Relaxed crystal structures

Hg3CdO4 (C2), relaxed in r2SCAN+rVV10:
{"group": "C2", "cell": {"a": 6.012, "b": 3.468, "c": 11.85, "beta": 97.31}, "sites": [["Hg", "2a", 0, 0.254, 0], ["Hg", "4c", 0.2004, 0.9125, 0.2569], ["Cd", "2b", 0, 0.1091, 0.5], ["O", "4c", 0.2675, 0.2491, 0.1252], ["O", "4c", 0.1496, 0.6196, 0.3985]]}

Ca3CdO4 (P4/mmm), relaxed in r2SCAN+rVV10:
{"group": "P4/mmm", "cell": {"a": 3.367, "c": 9.476}, "sites": [["Cd", "1a", 0, 0, 0], ["Ca", "2h", 0.5, 0.5, 0.2455], ["Ca", "1b", 0, 0, 0.5], ["O", "1c", 0.5, 0.5, 0], ["O", "2g", 0, 0, 0.2495], ["O", "1d", 0.5, 0.5, 0.5]]}

Ca3CdO4 (P4/nmm), relaxed in r2SCAN+rVV10:
{"group": "P4/nmm", "origin": 2, "cell": {"a": 3.368, "c": 37.93}, "sites": [["Cd", "2c", 0.25, 0.25, 0.0303], ["Cd", "2c", 0.25, 0.25, 0.9088], ["Ca", "2c", 0.25, 0.25, 0.1524], ["Ca", "2c", 0.25, 0.25, 0.784], ["Ca", "2c", 0.25, 0.25, 0.2791], ["Ca", "2c", 0.25, 0.25, 0.6578], ["Ca", "2c", 0.25, 0.25, 0.4053], ["Ca", "2c", 0.25, 0.25, 0.5316], ["O", "2c", 0.25, 0.25, 0.9695], ["O", "2c", 0.25, 0.25, 0.091], ["O", "2c", 0.25, 0.25, 0.8465], ["O", "2c", 0.25, 0.25, 0.2159], ["O", "2c", 0.25, 0.25, 0.7209], ["O", "2c", 0.25, 0.25, 0.3422], ["O", "2c", 0.25, 0.25, 0.5947], ["O", "2c", 0.25, 0.25, 0.4684]]}

Ca3CdO4 (P-3m1), relaxed in r2SCAN+rVV10:
{"group": "P-3m1", "cell": {"a": 3.369, "c": 32.794}, "sites": [["Cd", "1a", 0, 0, 0], ["Cd", "2d", "1/3", "2/3", 0.0811], ["Ca", "2d", "1/3", "2/3", 0.8373], ["Ca", "2c", 0, 0, 0.2471], ["Ca", "2d", "1/3", "2/3", 0.3314], ["Ca", "2d", "1/3", "2/3", 0.5843], ["Ca", "1b", 0, 0, 0.5], ["O", "2d", "1/3", "2/3", 0.9594], ["O", "2c", 0, 0, 0.1224], ["O", "2d", "1/3", "2/3", 0.205], ["O", "2d", "1/3", "2/3", 0.7108], ["O", "2c", 0, 0, 0.3735], ["O", "2d", "1/3", "2/3", 0.4578]]}

Ca3CdO4 (I4/mmm), relaxed in r2SCAN+rVV10:
{"group": "I4/mmm", "cell": {"a": 4.757, "c": 9.485}, "sites": [["Cd", "2a", 0, 0, 0], ["Ca", "2b", 0, 0, 0.5], ["Ca", "4d", 0, 0.5, 0.25], ["O", "4c", 0, 0.5, 0], ["O", "4e", 0, 0, 0.2517]]}
